Relaxed structures: Im-3m Li(100) on Pnma Ni2Si(001)

6 cells of Li(100) on 4 of Ni2Si(001), with [01-1] along [100]; the film is strained by +0.4% and +0.0% in the plane and −0.2% along its normal. The learned potential PET-MAD placed the film on the substrate, for up to three pairs of terminations. DFT then relaxed up to 6 Å on each side of the interface, with the rest of the substrate held and the rest of the film rigid, and the same atoms of each slab alone.

The interface (Li42Ni64Si32), relaxed in r2SCAN+rVV10:
138
Lattice="0 4.9128 0 -14.7919 0 0 0 0 38.4" pbc="T T F"
Ni -13.869 4.707 7.196
Ni -10.171 4.707 7.196
Ni -6.473 4.707 7.196
Ni -2.775 4.707 7.196
Si -12.019 0.964 7.679
Si -8.322 0.964 7.679
Si -4.623 0.964 7.679
Si -0.926 0.964 7.679
Ni -12.021 3.278 8.058
Ni -8.323 3.278 8.058
Ni -4.625 3.278 8.058
Ni -0.927 3.278 8.058
Ni -13.869 1.688 8.853
Ni -10.171 1.688 8.853
Ni -6.473 1.688 8.853
Ni -2.775 1.688 8.853
Si -13.868 3.917 9.278
Si -10.17 3.917 9.278
Si -6.472 3.917 9.278
Si -2.774 3.917 9.278
Ni -12.021 0.258 9.967
Ni -8.323 0.258 9.967
Ni -4.625 0.258 9.967
Ni -0.927 0.258 9.967
Ni -12.019 2.707 10.52
Ni -8.322 2.707 10.52
Ni -4.624 2.707 10.52
Ni -0.926 2.707 10.52
Si -13.868 1.476 11.158
Si -10.17 1.476 11.158
Si -6.472 1.476 11.158
Si -2.774 1.476 11.158
Ni -13.869 4.104 11.551
Ni -10.171 4.104 11.551
Ni -6.473 4.104 11.551
Ni -2.775 4.104 11.551
Ni -12.018 0.84 12.385
Ni -8.32 0.84 12.385
Ni -4.622 0.84 12.385
Ni -0.924 0.84 12.385
Si -12.018 3.483 12.765
Si -8.32 3.483 12.765
Si -4.622 3.483 12.765
Si -0.924 3.483 12.765
Ni -13.867 2.246 13.411
Ni -10.169 2.246 13.411
Ni -6.471 2.246 13.411
Ni -2.773 2.246 13.411
Ni -13.867 4.702 14.019
Ni -10.169 4.702 14.019
Ni -6.471 4.702 14.019
Ni -2.773 4.702 14.019
Si -12.018 1.026 14.666
Si -8.32 1.026 14.666
Si -4.622 1.026 14.666
Si -0.924 1.026 14.666
Ni -12.019 3.295 15.033
Ni -8.32 3.295 15.034
Ni -4.619 3.293 15.042
Ni -0.928 3.293 15.042
Ni -13.87 1.625 15.872
Ni -10.169 1.619 15.892
Ni -6.469 1.625 15.872
Ni -2.774 1.614 15.905
Si -13.868 3.882 16.26
Si -10.169 3.879 16.253
Si -6.471 3.882 16.261
Si -2.774 3.873 16.273
Ni -12.016 0.215 16.89
Ni -8.323 0.215 16.89
Ni -4.62 0.205 16.901
Ni -0.927 0.204 16.9
Ni -12.023 2.674 17.5
Ni -8.316 2.674 17.503
Ni -4.625 2.664 17.53
Ni -0.923 2.664 17.53
Si -13.864 1.38 18.119
Si -6.475 1.378 18.118
Si -10.169 1.438 18.185
Si -2.774 1.414 18.208
Ni -13.862 4.089 18.528
Ni -10.169 4.092 18.516
Ni -6.478 4.089 18.529
Ni -2.773 4.067 18.552
Ni -12.011 0.799 19.38
Ni -8.328 0.798 19.382
Ni -4.631 0.765 19.396
Ni -0.916 0.765 19.394
Si -11.983 3.411 19.781
Si -8.356 3.413 19.787
Si -4.63 3.406 19.823
Si -0.917 3.407 19.823
Ni -13.839 2.246 20.197
Ni -6.5 2.245 20.195
Ni -10.17 2.295 20.363
Ni -2.773 2.253 20.385
Li -10.176 4.886 20.927
Li -13.709 4.691 21.029
Li -6.623 4.687 21.031
Li -2.772 4.735 21.004
Li -0.723 1.547 21.703
Li -4.827 1.554 21.705
Li -12.208 1.784 22.018
Li -8.125 1.768 22.015
Li -4.709 3.836 22.64
Li -0.819 3.829 22.636
Li -10.147 3.444 22.874
Li -2.771 1.631 23.257
Li -7.502 3.948 24.175
Li -12.807 3.95 24.172
Li -10.164 1.168 24.363
Li -5.466 1.391 24.449
Li -0.06 1.391 24.442
Li -2.761 4.037 24.64
Li -12.624 1.428 26.171
Li -7.693 1.428 26.171
Li -2.763 1.428 26.171
Li -10.159 3.885 26.171
Li -5.228 3.885 26.171
Li -0.297 3.885 26.171
Li -10.161 1.431 27.852
Li -5.23 1.431 27.852
Li -0.3 1.431 27.852
Li -12.627 3.887 27.852
Li -7.696 3.887 27.852
Li -2.765 3.887 27.852
Li -12.627 1.435 29.523
Li -7.697 1.435 29.523
Li -2.766 1.435 29.523
Li -10.162 3.892 29.523
Li -5.232 3.892 29.523
Li -0.301 3.892 29.523
Li -10.166 1.437 31.369
Li -5.235 1.437 31.369
Li -0.304 1.437 31.369
Li -12.631 3.894 31.369
Li -7.7 3.894 31.369
Li -2.77 3.894 31.369

The strained slab of Im-3m Li(100) alone (Li42), relaxed in r2SCAN+rVV10:
42
Lattice="0 4.9128 0 -14.7919 0 0 0 0 24" pbc="T T F"
Li -10.158 1.453 6.817
Li -5.25 1.45 6.81
Li -0.285 1.452 6.826
Li -12.626 3.906 6.826
Li -7.703 3.908 6.825
Li -2.76 3.91 6.806
Li -12.613 1.443 8.663
Li -7.694 1.448 8.662
Li -2.764 1.45 8.651
Li -10.16 3.905 8.663
Li -5.227 3.904 8.654
Li -0.303 3.909 8.659
Li -10.153 1.444 10.328
Li -5.224 1.44 10.323
Li -0.291 1.444 10.321
Li -12.626 3.896 10.324
Li -7.686 3.897 10.328
Li -2.762 3.9 10.325
Li -12.618 1.439 11.996
Li -7.688 1.439 11.996
Li -2.757 1.439 11.996
Li -10.153 3.896 11.996
Li -5.222 3.896 11.996
Li -0.292 3.896 11.996
Li -10.155 1.442 13.678
Li -5.225 1.442 13.678
Li -0.294 1.442 13.678
Li -12.621 3.898 13.678
Li -7.69 3.898 13.678
Li -2.76 3.898 13.678
Li -12.622 1.447 15.348
Li -7.691 1.447 15.348
Li -2.76 1.447 15.348
Li -10.156 3.903 15.348
Li -5.226 3.903 15.348
Li -0.295 3.903 15.348
Li -10.16 1.448 17.194
Li -5.229 1.448 17.194
Li -0.299 1.448 17.194
Li -12.625 3.905 17.194
Li -7.695 3.905 17.194
Li -2.764 3.905 17.194

The interface (Li42Ni64Si32), relaxed in r2SCAN+rVV10:
138
Lattice="0 4.9128 0 -14.7919 0 0 0 0 38.4" pbc="T T F"
Ni -12.018 0.114 7.237
Ni -8.32 0.114 7.237
Ni -4.622 0.114 7.237
Ni -0.924 0.114 7.237
Ni -12.019 2.608 7.695
Ni -8.321 2.608 7.695
Ni -4.623 2.608 7.695
Ni -0.925 2.608 7.695
Si -13.868 1.34 8.011
Si -10.17 1.34 8.011
Si -6.472 1.34 8.011
Si -2.774 1.34 8.011
Ni -13.867 4.005 8.556
Ni -10.169 4.005 8.556
Ni -6.471 4.005 8.556
Ni -2.774 4.005 8.556
Ni -12.019 0.775 9.49
Ni -8.321 0.775 9.49
Ni -4.623 0.775 9.49
Ni -0.925 0.775 9.49
Si -12.017 3.423 9.802
Si -8.319 3.423 9.802
Si -4.622 3.423 9.802
Si -0.923 3.423 9.802
Ni -13.867 2.183 10.453
Ni -10.169 2.183 10.453
Ni -6.471 2.183 10.453
Ni -2.773 2.183 10.453
Ni -13.869 4.636 11.041
Ni -10.171 4.636 11.041
Ni -6.473 4.636 11.041
Ni -2.775 4.636 11.041
Si -12.018 0.968 11.719
Si -8.32 0.968 11.719
Si -4.622 0.968 11.719
Si -0.924 0.968 11.719
Ni -12.019 3.257 12.083
Ni -8.321 3.257 12.083
Ni -4.623 3.257 12.083
Ni -0.925 3.257 12.083
Ni -13.867 1.616 12.913
Ni -10.169 1.616 12.913
Ni -6.471 1.616 12.913
Ni -2.773 1.616 12.913
Si -13.867 3.886 13.293
Si -10.169 3.886 13.293
Si -6.471 3.886 13.293
Si -2.773 3.886 13.293
Ni -12.018 0.21 13.94
Ni -8.32 0.21 13.94
Ni -4.622 0.21 13.94
Ni -0.924 0.21 13.94
Ni -12.018 2.667 14.547
Ni -8.32 2.667 14.547
Ni -4.622 2.667 14.547
Ni -0.924 2.667 14.547
Si -13.865 1.422 15.188
Si -10.164 1.423 15.198
Si -6.477 1.423 15.198
Si -2.776 1.422 15.188
Ni -13.866 4.061 15.566
Ni -10.177 4.07 15.566
Ni -6.463 4.07 15.567
Ni -2.774 4.061 15.566
Ni -12.018 0.834 16.414
Ni -4.623 0.834 16.414
Ni -0.924 0.835 16.393
Ni -8.32 0.841 16.465
Si -8.32 3.469 16.746
Si -12.021 3.478 16.811
Si -4.619 3.477 16.812
Si -0.924 3.486 16.825
Ni -13.869 2.242 17.419
Ni -10.187 2.228 17.432
Ni -6.453 2.228 17.433
Ni -2.771 2.241 17.419
Ni -13.878 4.686 18.013
Ni -10.189 4.667 18.034
Ni -6.45 4.666 18.035
Ni -2.762 4.686 18.012
Si -0.924 1.034 18.65
Si -12.038 0.991 18.697
Si -4.602 0.991 18.697
Si -8.32 0.833 18.814
Ni -8.32 3.141 18.983
Ni -12.003 3.275 19.14
Ni -4.636 3.274 19.143
Ni -0.923 3.287 19.176
Ni -10.186 1.537 19.877
Ni -6.455 1.536 19.88
Ni -13.87 1.601 19.865
Ni -2.77 1.601 19.864
Si -10.065 3.89 20.225
Si -6.575 3.889 20.225
Si -13.863 4.07 20.237
Si -2.775 4.07 20.237
Li -0.924 0.55 21.126
Li -11.767 0.298 21.28
Li -4.87 0.297 21.278
Li -8.323 2.371 21.265
Li -12.392 2.652 21.56
Li -4.235 2.651 21.568
Li -0.921 2.912 21.937
Li -8.314 0.067 22.046
Li -13.743 0.267 22.746
Li -2.894 0.262 22.748
Li -10.299 2.83 22.737
Li -6.338 2.816 22.728
Li -5.796 0.349 24.19
Li -10.835 0.358 24.191
Li -13.255 2.761 24.314
Li -3.376 2.758 24.318
Li -0.921 0.358 24.603
Li -8.314 2.737 24.616
Li -13.246 0.326 26.092
Li -8.316 0.326 26.092
Li -3.385 0.326 26.092
Li -10.781 2.782 26.092
Li -5.85 2.782 26.092
Li -0.92 2.782 26.092
Li -10.784 0.328 27.773
Li -5.853 0.328 27.773
Li -0.922 0.328 27.773
Li -13.249 2.784 27.773
Li -8.318 2.784 27.773
Li -3.388 2.784 27.773
Li -13.25 0.333 29.444
Li -8.319 0.333 29.444
Li -3.389 0.333 29.444
Li -10.785 2.789 29.444
Li -5.854 2.789 29.444
Li -0.923 2.789 29.444
Li -10.788 0.335 31.29
Li -5.857 0.335 31.29
Li -0.927 0.335 31.29
Li -13.253 2.791 31.29
Li -8.323 2.791 31.29
Li -3.392 2.791 31.29

The interface (Li42Ni64Si32), relaxed in r2SCAN+rVV10:
138
Lattice="0 4.9128 0 -14.7919 0 0 0 0 38.4" pbc="T T F"
Ni -13.867 1.605 7.256
Ni -10.169 1.605 7.256
Ni -6.471 1.605 7.256
Ni -2.773 1.605 7.256
Si -13.867 3.96 7.465
Si -10.169 3.96 7.465
Si -6.471 3.96 7.465
Si -2.773 3.96 7.465
Ni -12.019 0.251 8.194
Ni -8.322 0.251 8.194
Ni -4.624 0.251 8.194
Ni -0.926 0.251 8.194
Ni -12.019 2.745 8.558
Ni -8.321 2.745 8.558
Ni -4.623 2.745 8.558
Ni -0.925 2.745 8.558
Si -13.866 1.534 9.424
Si -10.168 1.534 9.424
Si -6.47 1.534 9.424
Si -2.772 1.534 9.424
Ni -13.868 4.099 9.764
Ni -10.17 4.099 9.764
Ni -6.472 4.099 9.764
Ni -2.774 4.099 9.764
Ni -12.017 0.856 10.596
Ni -8.319 0.856 10.596
Ni -4.621 0.856 10.596
Ni -0.923 0.856 10.596
Si -12.017 3.449 10.927
Si -8.319 3.449 10.927
Si -4.621 3.449 10.927
Si -0.923 3.449 10.927
Ni -13.867 2.253 11.649
Ni -10.169 2.253 11.649
Ni -6.471 2.253 11.649
Ni -2.773 2.253 11.649
Ni -13.867 4.702 12.211
Ni -10.169 4.702 12.211
Ni -6.471 4.702 12.211
Ni -2.773 4.702 12.211
Si -12.018 1.026 12.858
Si -8.32 1.026 12.858
Si -4.622 1.026 12.858
Si -0.924 1.026 12.858
Ni -12.018 3.296 13.238
Ni -8.32 3.296 13.238
Ni -4.622 3.296 13.238
Ni -0.924 3.296 13.238
Ni -13.867 1.616 14.075
Ni -10.169 1.616 14.075
Ni -6.471 1.616 14.075
Ni -2.773 1.616 14.075
Si -13.867 3.886 14.455
Si -10.169 3.886 14.455
Si -6.471 3.886 14.455
Si -2.773 3.886 14.455
Ni -12.019 0.215 15.098
Ni -8.32 0.215 15.098
Ni -4.623 0.212 15.087
Ni -0.924 0.212 15.088
Ni -12.021 2.663 15.702
Ni -8.317 2.663 15.702
Ni -4.625 2.663 15.7
Ni -0.921 2.663 15.7
Si -13.863 1.432 16.364
Si -10.169 1.443 16.384
Si -6.475 1.432 16.364
Si -2.773 1.416 16.353
Ni -13.859 4.067 16.743
Ni -10.169 4.058 16.71
Ni -6.479 4.068 16.744
Ni -2.773 4.058 16.737
Ni -12.016 0.84 17.578
Ni -8.321 0.84 17.579
Ni -4.633 0.814 17.553
Ni -0.913 0.814 17.553
Si -4.631 3.443 17.943
Si -0.915 3.443 17.942
Si -12.013 3.446 17.951
Si -8.324 3.446 17.951
Ni -13.857 2.192 18.647
Ni -6.48 2.192 18.646
Ni -2.773 2.167 18.593
Ni -10.169 2.192 18.71
Ni -10.169 4.675 19.06
Ni -13.853 4.662 19.209
Ni -6.484 4.662 19.216
Ni -2.772 4.653 19.189
Si -11.971 0.922 19.914
Si -8.366 0.924 19.915
Si -4.631 0.928 19.853
Si -0.913 0.925 19.855
Ni -4.552 3.182 20.149
Ni -0.989 3.18 20.149
Ni -11.984 3.259 20.182
Ni -8.357 3.259 20.182
Li -2.773 1.874 21.14
Li -13.752 2.042 21.171
Li -6.579 2.054 21.165
Li -10.173 4.405 21.356
Li -10.17 2.017 21.744
Li -14.526 4.454 21.653
Li -5.78 4.465 21.668
Li -2.763 4.323 21.91
Li -8.03 4.64 22.547
Li -12.297 4.614 22.583
Li -4.76 2.08 22.885
Li -0.778 2.075 22.881
Li -12.612 2.136 24.082
Li -7.716 2.154 24.072
Li -5.213 4.55 24.442
Li -0.318 4.545 24.435
Li -10.153 4.519 24.489
Li -2.766 2.079 24.659
Li -10.161 2.092 26.121
Li -5.231 2.092 26.121
Li -0.3 2.092 26.121
Li -12.627 4.548 26.121
Li -7.696 4.548 26.121
Li -2.765 4.548 26.121
Li -12.629 2.094 27.802
Li -7.699 2.094 27.802
Li -2.768 2.094 27.802
Li -10.164 4.55 27.802
Li -5.233 4.55 27.802
Li -0.303 4.55 27.802
Li -10.165 2.099 29.473
Li -5.234 2.099 29.473
Li -0.304 2.099 29.473
Li -12.63 4.555 29.473
Li -7.7 4.555 29.473
Li -2.769 4.555 29.473
Li -12.634 2.101 31.319
Li -7.703 2.101 31.319
Li -2.773 2.101 31.319
Li -10.168 4.557 31.319
Li -5.238 4.557 31.319
Li -0.307 4.557 31.319
